Relaxed point defects in BeZnO2 (Pna21)

Each is one defect in a periodic cell, named by the atoms that it adds and removes. Nearby atoms may have rearranged, and its site needn't be the most stable one. Unless it was free, the lattice is the bulk crystal's, which may come from another functional.

One interstitial O atom (Be32O65Zn32, charge -1, atomic moments summing to 0.9 μB), loosely relaxed in r2SCAN:
129
Lattice="0 5.9659 -9.5635 0 -5.9659 -9.5635 -10.0908 5.9659 0" pbc="T T T"
O -6.796 4.537 -17.5
O -9.93 6.566 -17.512
Zn -2.984 0.729 -16.751
Zn -5.526 2.25 -16.803
Be -7.905 3.619 -16.802
Be -0.373 -0.746 -16.733
O -7.782 3.561 -15.155
O -0.26 -0.543 -15.1
O -2.728 3.532 -15.097
O -5.049 5.313 -15.011
O -3.072 0.912 -14.777
O -5.599 2.033 -14.812
O -0.576 2.089 -14.771
O -8.245 7.017 -14.607
Zn -7.029 5.33 -14.541
Zn -2.069 -0.744 -14.363
Be -4.685 0.73 -14.365
Be -7.191 2.254 -14.372
Zn -9.571 3.765 -14.393
Be -2.155 2.239 -14.337
Zn -4.542 3.62 -14.335
Be -9.779 6.747 -14.283
O -4.785 0.577 -12.729
O -7.299 2.433 -12.735
O -2.269 2.424 -12.704
O -9.904 6.557 -12.664
O -4.747 6.553 -12.673
O -6.988 5.077 -12.482
O -1.976 -0.922 -12.392
O -9.521 3.936 -12.418
O -4.481 3.885 -12.364
O -1.963 5.05 -12.386
Zn -8.031 6.701 -12.059
Zn -0.434 -3.668 -11.985
Be -2.894 -2.229 -11.952
Be -5.389 -0.743 -11.972
Zn -2.969 0.739 -11.999
Zn -8.027 0.771 -11.992
Zn -5.499 2.242 -11.967
Be -7.903 3.775 -12.011
Be -5.396 5.223 -11.977
Be -0.379 -0.738 -11.944
Zn -0.465 2.283 -11.949
Be -2.887 3.733 -11.937
O -5.277 -0.561 -10.36
O -7.821 3.586 -10.373
O -2.812 -2.409 -10.316
O -0.282 -0.581 -10.31
O -2.78 3.561 -10.302
O -5.305 5.383 -10.323
O -0.264 5.407 -10.322
O -7.846 9.502 -10.336
O -8.147 6.858 -10.068
O -0.561 -3.872 -10.018
O -8.145 0.944 -10.008
O -3.044 0.931 -10.048
O -5.604 2.055 -10.003
O -0.549 2.083 -9.991
O -3.076 6.882 -10
O -5.609 8.027 -9.987
Zn -7.125 -0.692 -9.661
Be -2.178 -3.718 -9.575
Zn -2.095 -0.74 -9.57
Be -4.637 0.735 -9.591
Be -9.758 0.769 -9.584
Be -2.154 2.24 -9.565
Be -7.215 2.275 -9.585
Zn -9.617 3.73 -9.583
Zn -4.601 3.705 -9.552
Zn -7.114 5.25 -9.594
Zn -2.074 5.233 -9.572
Be -9.737 6.709 -9.584
Be -4.69 6.703 -9.567
Be -7.237 8.165 -9.589
Zn -9.627 9.701 -9.576
Zn -4.632 -2.221 -9.53
O -4.622 0.525 -8.001
O -7.347 2.545 -7.997
O -2.27 -3.569 -7.941
O -2.246 2.411 -7.928
O -9.854 6.537 -7.938
O -4.774 6.507 -7.933
O -7.373 8.208 -7.949
O -4.411 -2.122 -7.584
O -1.945 -0.934 -7.602
O -4.517 3.834 -7.585
O -9.539 3.921 -7.602
O -1.98 5.035 -7.603
O -7.001 5.076 -7.62
O -9.525 9.876 -7.608
Zn -0.526 -3.648 -7.168
Be -2.871 -2.251 -7.164
Be -5.379 -0.718 -7.158
Be -0.37 -0.736 -7.174
Zn -5.592 2.065 -7.2
Zn -0.442 2.257 -7.19
Be -2.901 3.704 -7.173
Be -7.905 3.792 -7.19
Be -5.397 5.189 -7.178
Zn -2.921 0.737 -7.147
Zn -8.314 1.077 -7.085
Zn -8.07 6.632 -7.141
O -6.742 0.198 -6.814
O -0.255 -0.551 -5.532
O -7.806 3.592 -5.541
O -2.766 3.557 -5.535
O -5.29 5.374 -5.54
O -3.012 0.951 -5.188
O -5.598 2.027 -5.186
O -0.519 2.106 -5.212
O -8.126 6.885 -5.192
Zn -2.081 -0.746 -4.799
Be -2.128 2.262 -4.771
Zn -9.623 3.729 -4.805
Zn -4.594 3.674 -4.834
Zn -7.091 5.247 -4.786
Be -9.734 6.732 -4.773
Be -4.62 0.717 -4.746
Be -7.213 2.267 -4.738
O -2.247 2.431 -3.135
O -7.277 2.455 -3.115
O -9.846 6.559 -3.138
O -4.486 3.904 -2.854
O -9.533 3.917 -2.836
O -7.017 5.077 -2.816
Be -0.361 -0.734 -2.396
Zn -2.942 0.753 -2.404
Zn -5.475 2.256 -2.389
Be -7.924 3.737 -2.382

One interstitial Zn atom (Be32O64Zn33, charge +2), loosely relaxed in r2SCAN:
129
Lattice="0 5.9659 -9.5635 0 -5.9659 -9.5635 -10.0908 5.9659 0" pbc="T T T"
O -10.071 6.557 -17.577
O -6.993 5.083 -17.199
Zn -2.977 0.743 -16.768
Be -0.422 -0.753 -16.734
Zn -5.52 2.239 -16.737
Be -7.952 3.709 -16.736
O -0.25 -0.563 -15.115
O -7.846 3.526 -15.109
O -2.78 3.55 -15.113
O -5.34 5.385 -15.104
O -3.077 0.914 -14.793
O -5.607 2.073 -14.769
O -0.545 2.059 -14.776
O -8.072 6.851 -14.685
Zn -2.064 -0.731 -14.368
Be -2.161 2.226 -14.351
Zn -9.675 3.717 -14.368
Be -4.677 0.749 -14.35
Be -7.215 2.21 -14.34
Zn -4.561 3.681 -14.335
Be -9.729 6.704 -14.347
Zn -7.194 5.049 -14.168
O -4.777 0.573 -12.711
O -7.308 2.409 -12.688
O -2.265 2.41 -12.723
O -9.83 6.537 -12.711
O -4.782 6.537 -12.709
O -1.957 -0.916 -12.401
O -9.514 3.904 -12.395
O -4.491 3.903 -12.376
O -1.972 5.05 -12.416
O -7.009 5.042 -12.29
Zn -0.462 -3.7 -12.034
Be -2.873 -2.233 -11.974
Be -5.38 -0.744 -11.973
Be -0.351 -0.745 -11.959
Zn -8.042 0.736 -11.986
Zn -2.959 0.738 -11.978
Zn -5.487 2.238 -11.978
Zn -0.459 2.243 -11.972
Be -2.861 3.728 -11.972
Be -7.935 3.706 -11.905
Be -5.392 5.233 -11.931
Zn -8.04 6.711 -11.94
O -0.294 5.385 -10.36
O -2.776 -2.407 -10.34
O -5.25 -0.574 -10.324
O -0.247 -0.574 -10.323
O -7.826 3.529 -10.274
O -2.749 3.547 -10.34
O -5.307 5.425 -10.312
O -7.86 9.499 -10.311
O -0.582 -3.87 -10.07
O -3.071 0.913 -9.996
O -5.576 2.073 -9.968
O -0.554 2.054 -9.997
O -8.12 6.875 -9.979
O -3.086 6.885 -10.004
O -5.615 8.045 -9.997
O -8.137 0.896 -9.945
Zn -7.052 -0.809 -9.732
Be -9.9 0.76 -9.673
Zn -4.548 3.771 -9.682
Be -2.174 -3.722 -9.588
Zn -4.561 -2.28 -9.603
Zn -2.057 -0.743 -9.597
Be -4.648 0.734 -9.586
Be -2.152 2.23 -9.573
Be -7.171 2.25 -9.588
Zn -9.656 3.722 -9.579
Zn -7.114 5.232 -9.572
Zn -2.092 5.228 -9.577
Be -9.726 6.705 -9.561
Be -4.692 6.735 -9.559
Be -7.221 8.193 -9.554
Zn -9.673 9.683 -9.595
O -2.266 -3.552 -7.951
Zn -8.253 0.618 -7.88
O -4.775 0.563 -7.896
O -7.251 2.327 -7.859
O -2.267 2.413 -7.933
O -9.825 6.53 -7.925
O -4.799 6.573 -7.928
O -7.321 8.386 -7.918
O -4.415 4.02 -7.676
O -4.463 -2.105 -7.629
O -1.947 -0.934 -7.62
O -9.5 3.872 -7.605
O -6.996 5.017 -7.6
O -1.98 5.041 -7.61
O -9.534 9.905 -7.621
Zn -5.29 2.411 -7.458
Zn -0.492 -3.676 -7.158
Be -2.858 -2.254 -7.189
Be -5.292 -0.854 -7.235
Be -0.337 -0.755 -7.18
Zn -2.9 0.724 -7.19
Zn -0.439 2.247 -7.206
Be -2.843 3.749 -7.18
Be -5.399 5.268 -7.18
Zn -8.019 6.683 -7.187
Be -7.914 3.717 -7.134
Zn -6.597 0.786 -6.339
O -2.781 3.552 -5.552
O -0.25 -0.576 -5.549
O -7.825 3.553 -5.5
O -5.305 5.404 -5.542
O -3.072 0.903 -5.228
O -5.586 2.067 -5.247
O -0.557 2.061 -5.235
O -8.12 6.871 -5.211
Zn -2.055 -0.749 -4.81
Be -2.162 2.237 -4.799
Zn -9.657 3.722 -4.792
Zn -4.571 3.751 -4.808
Zn -7.103 5.238 -4.778
Be -9.732 6.706 -4.797
Be -4.608 0.747 -4.731
Be -7.256 2.319 -4.661
O -2.278 2.414 -3.172
O -9.838 6.535 -3.158
O -7.298 2.427 -3.09
O -9.537 3.895 -2.831
O -4.488 3.901 -2.844
O -7.011 5.06 -2.789
Be -0.374 -0.756 -2.422
Zn -2.955 0.74 -2.404
Zn -5.475 2.251 -2.395
Be -7.946 3.731 -2.378

One interstitial Zn atom (Be32O64Zn33, charge +1, atomic moments summing to 0.8 μB), loosely relaxed in r2SCAN:
129
Lattice="0 5.9659 -9.5635 0 -5.9659 -9.5635 -10.0908 5.9659 0" pbc="T T T"
O -10.018 6.536 -17.591
O -6.923 4.922 -17.281
Zn -2.955 0.745 -16.763
Zn -5.518 2.24 -16.76
Be -7.926 3.695 -16.775
Be -0.389 -0.751 -16.741
O -0.243 -0.549 -15.112
O -7.844 3.506 -15.131
O -2.769 3.542 -15.112
O -5.33 5.378 -15.103
O -3.068 0.917 -14.792
O -5.606 2.06 -14.785
O -0.537 2.061 -14.769
Zn -2.066 -0.734 -14.368
Be -4.67 0.742 -14.362
Be -7.215 2.2 -14.358
Zn -9.675 3.716 -14.393
Zn -4.564 3.677 -14.356
O -8.088 6.844 -14.418
Be -2.151 2.227 -14.349
Be -9.74 6.703 -14.291
Zn -7.178 4.988 -14.152
O -4.771 0.569 -12.73
O -7.312 2.428 -12.715
O -2.27 2.419 -12.723
O -9.899 6.546 -12.662
O -4.772 6.53 -12.698
O -1.971 -0.931 -12.399
O -9.525 3.922 -12.421
O -4.489 3.906 -12.391
O -1.97 5.048 -12.412
O -6.998 5.047 -12.279
Zn -0.454 -3.687 -12.028
Be -2.881 -2.238 -11.973
Be -5.374 -0.744 -11.981
Zn -8.036 0.75 -11.996
Zn -2.953 0.731 -11.986
Zn -5.483 2.241 -12.007
Zn -0.467 2.275 -11.953
Be -2.871 3.731 -11.971
Zn -8.052 6.732 -11.991
Be -0.375 -0.745 -11.941
Be -7.946 3.729 -11.931
Be -5.386 5.226 -11.92
O -0.292 5.384 -10.362
O -2.779 -2.416 -10.338
O -5.243 -0.576 -10.349
O -0.264 -0.587 -10.31
O -2.76 3.548 -10.338
O -7.849 3.56 -10.338
O -5.294 5.408 -10.3
O -7.863 9.501 -10.308
O -0.571 -3.879 -10.064
O -8.131 0.914 -9.98
O -3.063 0.919 -10.015
O -5.579 2.067 -10.026
O -0.556 2.064 -9.989
O -8.133 6.87 -10.01
O -3.075 6.886 -9.995
O -5.609 8.03 -9.985
Zn -7.049 -0.794 -9.696
Be -9.874 0.751 -9.667
Be -2.162 -3.722 -9.581
Zn -4.574 -2.275 -9.597
Zn -2.076 -0.739 -9.585
Be -4.646 0.735 -9.605
Be -2.154 2.232 -9.575
Be -7.167 2.308 -9.64
Zn -9.648 3.714 -9.564
Zn -4.564 3.736 -9.632
Zn -7.12 5.237 -9.576
Zn -2.091 5.225 -9.569
Be -9.733 6.703 -9.571
Be -4.68 6.72 -9.551
Be -7.23 8.179 -9.567
Zn -9.665 9.69 -9.579
O -7.263 2.55 -8.03
O -2.234 -3.551 -7.944
O -4.747 0.544 -7.948
Zn -8.161 0.739 -7.888
O -2.268 2.414 -7.937
O -9.841 6.532 -7.933
O -4.77 6.554 -7.922
O -7.329 8.337 -7.932
O -4.435 -2.115 -7.622
O -1.955 -0.925 -7.612
O -9.523 3.899 -7.595
O -4.452 3.956 -7.643
O -1.976 5.035 -7.602
O -7.003 5.078 -7.593
O -9.529 9.885 -7.616
Zn -5.411 2.339 -7.39
Be -5.31 -0.852 -7.282
Zn -0.445 -3.702 -7.156
Be -2.841 -2.256 -7.186
Be -0.356 -0.746 -7.181
Zn -2.935 0.731 -7.192
Zn -0.445 2.252 -7.209
Be -2.862 3.737 -7.181
Be -7.915 3.761 -7.173
Be -5.398 5.254 -7.181
Zn -8.041 6.685 -7.178
Zn -6.721 0.714 -6.215
O -0.254 -0.569 -5.546
O -7.819 3.536 -5.516
O -2.776 3.546 -5.55
O -5.299 5.396 -5.543
O -3.076 0.903 -5.221
O -5.592 2.057 -5.209
O -0.562 2.059 -5.234
O -8.126 6.864 -5.203
Zn -2.06 -0.747 -4.81
Be -2.165 2.234 -4.794
Zn -9.65 3.727 -4.797
Zn -4.576 3.732 -4.816
Zn -7.102 5.232 -4.783
Be -9.737 6.707 -4.791
Be -4.614 0.739 -4.729
Be -7.253 2.327 -4.617
O -2.276 2.41 -3.167
O -9.842 6.542 -3.156
O -7.27 2.487 -3.054
O -4.486 3.898 -2.851
O -9.533 3.91 -2.833
O -7.008 5.081 -2.795
Be -0.372 -0.749 -2.42
Zn -2.946 0.735 -2.395
Zn -5.459 2.249 -2.379
Be -7.94 3.761 -2.359

One interstitial Be atom (Be33O64Zn32, charge +2), loosely relaxed in r2SCAN:
129
Lattice="0 5.9659 -9.5635 0 -5.9659 -9.5635 -10.0908 5.9659 0" pbc="T T T"
O -9.824 6.545 -17.495
O -7.003 5.06 -17.173
Zn -2.951 0.762 -16.751
Be -0.356 -0.752 -16.744
Zn -5.504 2.266 -16.738
Be -7.933 3.733 -16.74
O -0.265 -0.571 -15.116
O -7.833 3.559 -15.104
O -2.781 3.556 -15.106
O -5.305 5.404 -15.101
O -3.084 0.913 -14.788
O -5.604 2.073 -14.768
O -0.562 2.069 -14.789
O -8.121 6.897 -14.799
Zn -2.069 -0.735 -14.363
Be -7.216 2.245 -14.351
Be -2.168 2.237 -14.353
Zn -9.647 3.719 -14.365
Zn -4.583 3.72 -14.36
Zn -7.119 5.227 -14.359
Be -9.749 6.715 -14.36
Be -4.68 0.763 -14.337
O -4.783 0.564 -12.714
O -7.325 2.405 -12.709
O -2.26 2.417 -12.724
O -9.845 6.536 -12.73
O -4.778 6.527 -12.687
O -1.967 -0.919 -12.402
O -9.534 3.898 -12.392
O -4.486 3.892 -12.372
O -7.017 5.059 -12.376
O -1.96 5.061 -12.407
Zn -0.467 -3.717 -11.99
Be -2.879 -2.237 -11.96
Be -0.362 -0.747 -11.97
Zn -8.042 0.726 -11.972
Zn -2.964 0.739 -11.99
Zn -5.507 2.23 -12.022
Zn -0.457 2.245 -11.968
Be -7.939 3.724 -11.978
Be -2.846 3.737 -11.988
Be -5.398 5.222 -11.965
Zn -8.045 6.731 -12.021
Be -5.4 -0.744 -11.947
O -2.776 -2.417 -10.329
O -5.294 -0.571 -10.322
O -0.25 -0.569 -10.331
O -7.82 3.554 -10.305
O -2.706 3.561 -10.345
O -5.307 5.384 -10.303
O -0.244 5.408 -10.327
O -7.819 9.535 -10.313
O -0.557 -3.899 -10.009
O -8.118 0.924 -9.979
O -3.069 0.923 -10.02
O -5.601 2.072 -10.005
O -0.556 2.067 -9.994
O -8.155 6.935 -10.025
O -3.084 6.88 -10.001
O -5.604 8.023 -9.996
Zn -4.5 3.691 -9.792
Zn -7.175 5.323 -9.791
Be -7.209 2.198 -9.661
Be -2.167 -3.728 -9.576
Zn -4.582 -2.256 -9.587
Zn -7.099 -0.74 -9.587
Zn -2.07 -0.741 -9.608
Be -4.659 0.729 -9.595
Be -9.738 0.753 -9.574
Be -2.146 2.227 -9.581
Zn -9.667 3.718 -9.602
Zn -2.046 5.255 -9.598
Be -9.751 6.719 -9.578
Be -4.679 6.72 -9.566
Be -7.204 8.229 -9.571
Zn -9.637 9.691 -9.597
Be -6.248 3.724 -8.056
O -4.736 0.49 -7.965
O -2.265 -3.553 -7.941
O -2.294 2.411 -7.937
O -7.185 2.503 -7.91
O -9.837 6.52 -7.939
O -4.774 6.551 -7.917
O -7.306 8.38 -7.93
O -4.74 3.828 -7.694
O -7.006 5.008 -7.675
O -4.485 -2.091 -7.609
O -1.955 -0.939 -7.632
O -9.558 3.873 -7.614
O -1.995 5.045 -7.622
O -9.539 9.865 -7.616
Zn -0.489 -3.74 -7.18
Be -2.881 -2.246 -7.181
Be -5.39 -0.802 -7.18
Be -0.376 -0.755 -7.18
Zn -8.038 0.702 -7.183
Zn -2.911 0.699 -7.202
Zn -0.454 2.244 -7.21
Be -2.802 3.712 -7.172
Zn -8.062 6.755 -7.195
Be -8.098 3.726 -7.065
Be -5.357 5.361 -7.099
Zn -5.349 1.94 -6.981
O -0.262 -0.571 -5.551
O -2.824 3.558 -5.573
O -7.857 3.573 -5.514
O -5.317 5.405 -5.53
O -3.095 0.915 -5.237
O -0.573 2.074 -5.242
O -8.127 6.882 -5.244
O -5.606 2.077 -5.134
Zn -2.07 -0.735 -4.805
Be -7.234 2.249 -4.754
Be -2.178 2.234 -4.799
Zn -9.691 3.727 -4.759
Zn -7.134 5.251 -4.755
Be -9.749 6.716 -4.796
Be -4.672 0.72 -4.729
Zn -4.59 3.744 -4.749
O -2.274 2.42 -3.17
O -9.835 6.543 -3.161
O -7.318 2.43 -3.14
O -9.536 3.903 -2.812
O -4.493 3.901 -2.811
O -7.011 5.059 -2.813
Be -0.357 -0.738 -2.399
Zn -2.96 0.747 -2.409
Zn -5.502 2.247 -2.403
Be -7.931 3.74 -2.379

O in place of one Zn atom (Be32O65Zn31, charge +2), loosely relaxed in r2SCAN:
128
Lattice="0 5.9659 -9.5635 0 -5.9659 -9.5635 -10.0908 5.9659 0" pbc="T T T"
O -9.832 6.545 -17.476
O -7.008 5.057 -17.147
Be -0.354 -0.752 -16.758
Zn -2.969 0.733 -16.759
Zn -5.471 2.247 -16.751
Be -7.922 3.73 -16.748
O -0.234 -0.619 -15.104
O -7.84 3.548 -15.101
O -2.753 3.538 -15.108
O -5.303 5.398 -15.09
O -3.112 0.887 -14.785
O -0.647 1.879 -14.839
O -5.592 2.069 -14.778
O -8.125 6.904 -14.77
Zn -2.068 -0.748 -14.38
Be -2.174 2.197 -14.354
Zn -9.645 3.674 -14.359
Zn -4.577 3.715 -14.366
Zn -7.113 5.206 -14.373
Be -4.689 0.742 -14.343
Be -7.179 2.262 -14.342
Be -9.722 6.688 -14.339
O -4.792 0.571 -12.704
O -7.299 2.407 -12.705
O -2.261 2.41 -12.723
O -9.819 6.528 -12.713
O -4.794 6.547 -12.714
O -1.963 -0.92 -12.405
O -9.54 3.879 -12.395
O -4.477 3.903 -12.398
O -7.017 5.053 -12.401
O -1.934 5.053 -12.402
O -9.514 9.872 -12.13
Zn -0.468 -3.742 -11.974
Be -2.872 -2.242 -11.965
Be -0.368 -0.746 -11.97
Zn -2.968 0.732 -11.979
Zn -5.48 2.254 -11.96
Zn -0.44 2.258 -12.039
Be -7.915 3.726 -11.963
Be -2.869 3.723 -11.959
Be -5.398 5.218 -11.963
Be -5.376 -0.746 -11.938
Zn -7.997 0.749 -11.904
Zn -8.032 6.684 -11.937
O -2.774 -2.418 -10.326
O -5.288 -0.571 -10.309
O -0.268 -0.561 -10.332
O -7.814 3.555 -10.322
O -2.776 3.553 -10.327
O -5.296 5.39 -10.326
O -0.284 5.431 -10.289
O -7.761 9.525 -10.276
O -0.564 -3.919 -10.014
O -8.117 0.923 -9.958
O -3.076 0.919 -10.004
O -5.605 2.067 -9.983
O -0.549 2.062 -10.017
O -8.116 6.888 -9.986
O -3.079 6.875 -10.001
O -5.584 8.024 -9.985
Zn -9.66 3.698 -9.704
Zn -9.627 9.684 -9.665
Be -2.166 -3.738 -9.564
Zn -4.58 -2.252 -9.571
Zn -2.087 -0.733 -9.603
Be -4.679 0.748 -9.559
Be -7.203 2.247 -9.552
Be -2.155 2.236 -9.577
Zn -4.584 3.716 -9.578
Zn -7.1 5.24 -9.599
Zn -2.091 5.223 -9.565
Be -9.731 6.722 -9.585
Be -4.679 6.7 -9.558
Zn -7.087 -0.723 -9.546
Be -9.73 0.761 -9.53
Be -7.18 8.198 -9.54
O -2.261 -3.554 -7.935
O -4.789 0.578 -7.917
O -7.338 2.444 -7.882
O -2.259 2.408 -7.936
O -9.818 6.525 -7.928
O -4.791 6.524 -7.922
O -7.289 8.382 -7.914
O -9.569 3.881 -7.734
O -9.528 9.861 -7.658
O -4.476 -2.058 -7.6
O -1.937 -0.913 -7.595
O -4.491 3.891 -7.599
O -7.035 5.046 -7.611
O -1.962 5.044 -7.598
Be -0.344 -0.795 -7.37
Be -8.014 3.793 -7.367
Zn -0.458 -3.71 -7.153
Be -2.871 -2.247 -7.182
Be -5.396 -0.742 -7.164
Zn -8.028 0.732 -7.191
Zn -2.973 0.739 -7.203
Zn -5.504 2.253 -7.2
Zn -0.447 2.255 -7.23
Be -2.875 3.72 -7.178
Be -5.403 5.209 -7.181
Zn -8.002 6.722 -7.197
O -0.059 -0.732 -5.542
O -2.767 3.517 -5.541
O -8.226 3.875 -5.517
O -5.335 5.369 -5.534
O -3.056 0.87 -5.222
O -0.543 1.976 -5.244
O -5.659 2.099 -5.213
O -8.105 6.909 -5.217
O -9.511 4.036 -5.012
Zn -2.065 -0.79 -4.782
Be -4.677 0.725 -4.776
Be -2.164 2.199 -4.785
Zn -4.567 3.715 -4.792
Zn -7.064 5.346 -4.707
Be -9.622 6.793 -4.709
Be -7.156 2.042 -4.64
O -2.259 2.395 -3.155
O -7.315 2.414 -3.124
O -9.789 6.518 -3.147
O -4.485 3.894 -2.824
O -7.008 5.046 -2.798
Be -0.355 -0.731 -2.361
Zn -2.984 0.724 -2.404
Zn -5.474 2.253 -2.379
Be -7.899 3.734 -2.336

O in place of one Zn atom (Be32O65Zn31, charge -2), relaxed in r2SCAN:
128
Lattice="0 5.9659 -9.5635 0 -5.9659 -9.5635 -10.0908 5.9659 0" pbc="T T T"
O -9.862 6.621 -17.436
O -7.002 5.08 -17.152
Be -0.332 -0.727 -16.761
Be -7.918 3.74 -16.767
Zn -2.916 0.763 -16.74
Zn -5.474 2.243 -16.74
O -0.231 -0.662 -15.117
O -2.88 3.459 -15.127
O -7.802 3.551 -15.113
O -5.285 5.372 -15.088
O -3.157 0.831 -14.771
O -5.609 2.051 -14.771
O -8.138 6.863 -14.778
O -0.715 1.82 -14.7
Zn -2.054 -0.76 -14.397
Zn -7.108 5.241 -14.376
Be -9.769 6.657 -14.354
Be -4.736 0.697 -14.342
Be -7.191 2.227 -14.35
Be -2.224 2.155 -14.348
Zn -9.594 3.702 -14.349
Zn -4.621 3.694 -14.326
O -4.797 0.554 -12.695
O -7.309 2.405 -12.707
O -2.336 2.404 -12.703
O -9.811 6.481 -12.709
O -4.767 6.513 -12.685
O -1.962 -0.936 -12.403
O -9.523 3.875 -12.38
O -4.506 3.89 -12.362
O -7.002 5.049 -12.394
Zn -0.413 2.319 -12.296
O -1.98 5.031 -12.318
O -9.504 9.875 -12.093
Zn -0.452 -3.741 -11.967
Be -2.878 -2.25 -11.959
Be -5.418 -0.751 -11.951
Be -0.352 -0.758 -11.957
Zn -8.041 0.716 -11.971
Zn -2.971 0.715 -11.972
Zn -5.498 2.225 -11.967
Be -7.912 3.725 -11.958
Zn -8.02 6.718 -11.997
Be -2.894 3.712 -11.914
Be -5.399 5.211 -11.934
O -2.776 -2.417 -10.317
O -5.299 -0.567 -10.307
O -0.255 -0.579 -10.334
O -2.806 3.546 -10.285
O -7.796 3.559 -10.335
O -5.289 5.386 -10.298
O -0.29 5.478 -10.264
O -7.718 9.528 -10.27
O -0.581 2.06 -10.091
O -0.554 -3.868 -10.013
O -8.133 0.93 -10
O -3.078 0.901 -10.001
O -5.594 2.051 -10.002
O -8.108 6.902 -10.033
O -3.065 6.89 -9.967
O -5.57 8.01 -9.993
Zn -9.632 9.674 -9.77
Zn -4.594 -2.251 -9.595
Zn -7.117 -0.708 -9.556
Zn -2.062 -0.74 -9.589
Be -4.672 0.742 -9.55
Be -7.2 2.237 -9.574
Be -2.139 2.224 -9.592
Zn -9.616 3.71 -9.602
Zn -7.12 5.249 -9.59
Zn -2.071 5.218 -9.559
Be -9.742 6.759 -9.645
Be -7.177 8.203 -9.552
Be -2.131 -3.718 -9.527
Be -9.761 0.793 -9.502
Zn -4.606 3.702 -9.544
Be -4.663 6.705 -9.541
O -7.285 2.41 -7.967
O -9.818 6.607 -8.02
O -2.201 -3.539 -7.902
O -4.762 0.576 -7.908
O -2.257 2.395 -7.928
O -4.751 6.536 -7.903
O -7.284 8.369 -7.915
O -9.477 3.968 -7.687
O -9.502 9.892 -7.697
O -4.492 -2.064 -7.632
O -1.952 -0.925 -7.624
O -4.494 3.89 -7.582
O -1.963 5.034 -7.587
O -6.991 5.084 -7.642
Be -0.316 -0.695 -7.305
Be -2.884 -2.257 -7.179
Be -5.392 -0.742 -7.168
Zn -8.054 0.781 -7.189
Zn -0.428 2.301 -7.234
Be -7.892 3.738 -7.172
Be -2.882 3.709 -7.164
Zn -8.036 6.695 -7.182
Zn -2.941 0.72 -7.149
Zn -5.522 2.24 -7.136
Be -5.408 5.228 -7.147
Zn -0.389 -3.466 -6.877
O -0.169 -0.319 -5.763
O -7.674 3.496 -5.641
O -2.801 3.51 -5.528
O -5.375 5.374 -5.513
O -0.301 -1.687 -5.156
O -3.011 0.828 -5.178
O -5.549 2.008 -5.183
O -0.535 2.108 -5.23
O -8.1 6.904 -5.205
Be -4.642 0.708 -4.762
Be -2.15 2.204 -4.779
Be -7.252 2.257 -4.801
Zn -4.629 3.717 -4.804
Zn -7.274 5.127 -4.793
Be -9.693 6.777 -4.783
Zn -2.051 -0.911 -4.731
O -9.851 6.522 -3.177
O -7.305 2.423 -3.149
O -2.26 2.395 -3.14
O -4.489 3.89 -2.816
O -7.013 5.053 -2.816
Be -0.342 -0.778 -2.37
Zn -2.96 0.722 -2.377
Zn -5.503 2.231 -2.417
Be -7.934 3.731 -2.361
